Relaxed surfaces of LuFe2Co (R-3m)

Miller indices refer to the conventional cell with roughly a = 5.0 Å, c = 24.2 Å. A slab's termination, or an adsorbate's site, needn't be the most stable one. Unless it was free, the lattice is the bulk crystal's, which may come from another functional.

A (01-12) slab with H2O added as an adsorbate (18 Co, 36 Fe, 2 H, 18 Lu and 1 O atoms, net moment 114.1 μB), relaxed in r2SCAN with the first 38 atoms held:
75
Lattice="5.0667 8.485 0 -5.0667 8.485 0 0 0 26.2468" pbc="T T F"
Fe -3.784 9.508 6.428
Fe -1.283 9.508 6.428
Fe 1.283 9.508 6.428
Fe 3.784 9.508 6.428
Lu -2.533 12.258 6.417
Lu 2.533 12.258 6.417
Co 0 7.453 6.635
Co 0 15.938 6.635
Fe 0 5.13 7.178
Fe 0 13.615 7.178
Co 0 2.719 7.692
Co 0 11.204 7.692
Lu -2.533 6.981 7.805
Lu 2.533 6.981 7.805
Fe 0 0.313 8.471
Fe 0 8.798 8.471
Lu -2.533 10.174 8.895
Lu 2.533 10.174 8.895
Fe -1.294 4.348 9.08
Fe 1.294 4.348 9.08
Fe -1.294 12.833 9.08
Fe 1.294 12.833 9.08
Co 0 6.452 9.198
Co 0 14.937 9.198
Co -2.533 5.937 10.506
Co 2.533 5.937 10.506
Fe -3.797 8.044 10.517
Fe -1.27 8.044 10.517
Fe 1.27 8.044 10.517
Fe 3.797 8.044 10.517
Lu 0 2.265 10.692
Lu 0 10.75 10.692
Fe -2.533 12.096 11.17
Fe 2.533 12.096 11.17
Lu 0 5.459 11.873
Co -2.533 9.702 11.873
Co 2.533 9.702 11.873
Lu 0 13.944 11.873
Fe -2.533 7.309 12.579
Fe 2.533 7.31 12.582
Lu -0.002 0.169 13.059
Lu 0.002 8.654 13.059
Fe -1.274 2.87 13.232
Fe 1.27 2.874 13.229
Co -2.533 4.982 13.241
Co 2.533 4.985 13.237
Fe -1.27 11.359 13.229
Fe 1.274 11.355 13.232
Co -0.006 4.466 14.54
Co 0.006 12.951 14.54
Fe -3.77 6.577 14.666
Fe -1.297 6.577 14.666
Fe 1.293 6.566 14.673
Fe 3.774 6.566 14.673
Lu -2.533 9.235 14.861
Lu 2.533 9.219 14.877
Fe -0.008 2.116 15.27
Fe 0.008 10.601 15.27
Lu -2.533 12.426 15.923
Lu 2.533 12.427 15.949
Co -0.004 8.205 16.066
Co 0.004 16.69 16.066
Fe -0.021 5.779 16.563
Fe 0.021 14.264 16.563
Co 0.029 3.484 17.092
Co -0.029 11.969 17.092
Lu -2.533 7.146 17.33
Fe -3.791 9.939 17.332
Fe -1.276 9.939 17.332
Fe 1.26 9.894 17.335
Fe 3.806 9.894 17.335
Lu 2.533 7.107 17.408
H 1.764 5.091 19.109
H -1.764 13.576 19.109
O 2.533 5.68 19.249

A (01-12) slab with NH3 added as an adsorbate (18 Co, 36 Fe, 3 H, 18 Lu and 1 N atoms, net moment 114 μB), relaxed in r2SCAN with the first 38 atoms held:
76
Lattice="5.0667 8.485 0 -5.0667 8.485 0 0 0 26.2468" pbc="T T F"
Fe -3.784 9.508 6.428
Fe -1.283 9.508 6.428
Fe 1.283 9.508 6.428
Fe 3.784 9.508 6.428
Lu -2.533 12.258 6.417
Lu 2.533 12.258 6.417
Co 0 7.453 6.635
Co 0 15.938 6.635
Fe 0 5.13 7.178
Fe 0 13.615 7.178
Co 0 2.719 7.692
Co 0 11.204 7.692
Lu -2.533 6.981 7.805
Lu 2.533 6.981 7.805
Fe 0 0.313 8.471
Fe 0 8.798 8.471
Lu -2.533 10.174 8.895
Lu 2.533 10.174 8.895
Fe -1.294 4.348 9.08
Fe 1.294 4.348 9.08
Fe -1.294 12.833 9.08
Fe 1.294 12.833 9.08
Co 0 6.452 9.198
Co 0 14.937 9.198
Co -2.533 5.937 10.506
Co 2.533 5.937 10.506
Fe -3.797 8.044 10.517
Fe -1.27 8.044 10.517
Fe 1.27 8.044 10.517
Fe 3.797 8.044 10.517
Lu 0 2.265 10.692
Lu 0 10.75 10.692
Fe -2.533 12.096 11.17
Fe 2.533 12.096 11.17
Lu 0 5.459 11.873
Co -2.533 9.702 11.873
Co 2.533 9.702 11.873
Lu 0 13.944 11.873
Fe -2.533 7.309 12.578
Fe 2.534 7.309 12.581
Lu -0.002 0.17 13.058
Lu 0.003 8.655 13.058
Fe -1.273 2.872 13.233
Fe 1.269 2.875 13.23
Co -2.533 4.982 13.243
Co 2.533 4.984 13.239
Fe -1.269 11.36 13.229
Fe 1.273 11.357 13.233
Co -0.004 4.467 14.546
Co 0.002 12.952 14.546
Fe -3.772 6.574 14.665
Fe -1.295 6.575 14.666
Fe 1.292 6.567 14.667
Fe 3.775 6.567 14.668
Lu -2.533 9.235 14.853
Lu 2.534 9.222 14.872
Fe -0.002 2.119 15.275
Fe 0.003 10.604 15.275
Lu -2.535 12.43 15.935
Lu 2.532 12.426 15.95
Co -0.002 8.204 16.064
Co 0.003 16.689 16.064
Fe -0.008 5.785 16.567
Fe 0.009 14.269 16.566
Co 0.008 3.476 17.105
Co -0.021 11.961 17.106
Lu -2.532 7.152 17.322
Fe -3.788 9.911 17.325
Fe -1.282 9.916 17.327
Fe 1.268 9.901 17.331
Fe 3.793 9.904 17.33
Lu 2.534 7.13 17.415
H -1.805 13.869 19.542
N 2.549 6.11 19.598
H 1.663 5.628 19.733
H 2.734 6.668 20.425

A (01-12) slab (18 Co, 36 Fe and 18 Lu atoms, net moment 114.1 μB), relaxed in r2SCAN with the first 38 atoms held:
72
Lattice="5.0667 8.485 0 -5.0667 8.485 0 0 0 26.2468" pbc="T T F"
Fe -3.784 9.508 6.428
Fe -1.283 9.508 6.428
Fe 1.283 9.508 6.428
Fe 3.784 9.508 6.428
Lu -2.533 12.258 6.417
Lu 2.533 12.258 6.417
Co 0 7.453 6.635
Co 0 15.938 6.635
Fe 0 5.13 7.178
Fe 0 13.615 7.178
Co 0 2.719 7.692
Co 0 11.204 7.692
Lu -2.533 6.981 7.805
Lu 2.533 6.981 7.805
Fe 0 0.313 8.471
Fe 0 8.798 8.471
Lu -2.533 10.174 8.895
Lu 2.533 10.174 8.895
Fe -1.294 4.348 9.08
Fe 1.294 4.348 9.08
Fe -1.294 12.833 9.08
Fe 1.294 12.833 9.08
Co 0 6.452 9.198
Co 0 14.937 9.198
Co -2.533 5.937 10.506
Co 2.533 5.937 10.506
Fe -3.797 8.044 10.517
Fe -1.27 8.044 10.517
Fe 1.27 8.044 10.517
Fe 3.797 8.044 10.517
Lu 0 2.265 10.692
Lu 0 10.75 10.692
Fe -2.533 12.096 11.17
Fe 2.533 12.096 11.17
Lu 0 5.459 11.873
Co -2.533 9.702 11.873
Co 2.533 9.702 11.873
Lu 0 13.944 11.873
Fe -2.533 7.309 12.579
Fe 2.533 7.31 12.579
Lu 0.001 0.17 13.057
Lu 0 8.655 13.057
Fe -1.271 2.875 13.231
Fe 1.271 2.876 13.231
Co -2.533 4.983 13.242
Co 2.533 4.983 13.242
Fe -1.271 11.36 13.231
Fe 1.271 11.361 13.231
Co -0.001 4.469 14.55
Co 0 12.954 14.55
Fe -3.772 6.572 14.668
Fe -1.295 6.572 14.668
Fe 1.294 6.57 14.667
Fe 3.773 6.57 14.668
Lu -2.533 9.231 14.857
Lu 2.534 9.229 14.855
Fe 0 2.121 15.277
Fe 0.001 10.607 15.277
Lu -2.535 12.427 15.945
Lu 2.532 12.425 15.945
Co 0.001 8.199 16.058
Co -0.001 16.685 16.058
Fe -0.001 5.788 16.571
Fe 0.002 14.273 16.571
Co -0.002 3.469 17.11
Co -0.008 11.954 17.111
Lu -2.533 7.145 17.332
Lu 2.534 7.139 17.332
Fe -3.789 9.897 17.324
Fe -1.281 9.9 17.325
Fe 1.278 9.889 17.322
Fe 3.786 9.892 17.323
